Relaxed crystal structures

Fe12Al4C3 (Im-3m), relaxed in r2SCAN:
{"group": "Im-3m", "cell": {"a": 7.541}, "sites": [["Al", "8c", 0.25, 0.25, 0.25], ["Fe", "12e", 0.2329, 0, 0], ["Fe", "12d", 0.25, 0, 0.5], ["C", "6b", 0, 0.5, 0.5]]}

FeNi6Al (Fm-3m), relaxed in r2SCAN:
{"group": "Fm-3m", "cell": {"a": 7.045}, "sites": [["Fe", "4a", 0, 0, 0], ["Al", "4b", 0.5, 0.5, 0.5], ["Ni", "24d", 0, 0.25, 0.25]]}

Ni8GaAl (R-3m), relaxed in r2SCAN:
{"group": "R-3m", "cell": {"a": 4.981, "c": 30.518}, "sites": [["Ni", "3a", 0, 0, 0], ["Al", "6c", 0, 0, 0.1995], ["Ga", "6c", 0, 0, 0.3999], ["Ni", "9e", 0.5, 0, 0], ["Ni", "18h", 0.4998, 0.5002, 0.2001], ["Ni", "18h", 0.5009, 0.4991, 0.3997]]}

FeNi11Ga2Al2 (P4/mmm), relaxed in r2SCAN:
{"group": "P4/mmm", "cell": {"a": 5.063, "c": 6.953}, "sites": [["Fe", "1a", 0, 0, 0], ["Ni", "1c", 0.5, 0.5, 0], ["Ga", "2f", 0, 0.5, 0], ["Ni", "1b", 0, 0, 0.5], ["Ni", "1d", 0.5, 0.5, 0.5], ["Al", "2e", 0, 0.5, 0.5], ["Ni", "8r", 0.2507, 0.2507, 0.2486]]}

Ni8GaAl (P63/mmc), relaxed in r2SCAN:
{"group": "P6_3/mmc", "cell": {"a": 4.99, "c": 20.288}, "sites": [["Ni", "2c", "1/3", "2/3", 0.25], ["Al", "4f", "1/3", "2/3", 0.0486], ["Ga", "4f", "1/3", "2/3", 0.6502], ["Ni", "6h", 0.8368, 0.6736, 0.25], ["Ni", "12k", 0.836, 0.672, 0.0504], ["Ni", "12k", 0.833, 0.666, 0.6503]]}

Ni8GaAl (P4/mmm), relaxed in r2SCAN:
{"group": "P4/mmm", "cell": {"a": 3.523, "c": 17.615}, "sites": [["Ni", "1a", 0, 0, 0], ["Ni", "1c", 0.5, 0.5, 0], ["Ga", "2g", 0, 0, 0.199], ["Al", "2g", 0, 0, 0.3999], ["Ni", "2h", 0.5, 0.5, 0.1983], ["Ni", "2h", 0.5, 0.5, 0.3995], ["Ni", "4i", 0, 0.5, 0.0969], ["Ni", "4i", 0, 0.5, 0.2994], ["Ni", "2e", 0, 0.5, 0.5]]}

Ni8GaAl (Amm2), relaxed in r2SCAN:
{"group": "Amm2", "cell": {"a": 3.514, "b": 3.54, "c": 17.545}, "sites": [["Ga", "2a", 0, 0, 0], ["Al", "2a", 0, 0, 0.2016], ["Ni", "2a", 0, 0, 0.3996], ["Ni", "2a", 0, 0, 0.6012], ["Ni", "2a", 0, 0, 0.8017], ["Ni", "2b", 0.5, 0, 0.1012], ["Ni", "2b", 0.5, 0, 0.3024], ["Ni", "2b", 0.5, 0, 0.5001], ["Ni", "2b", 0.5, 0, 0.7017], ["Ni", "2b", 0.5, 0, 0.8988]]}
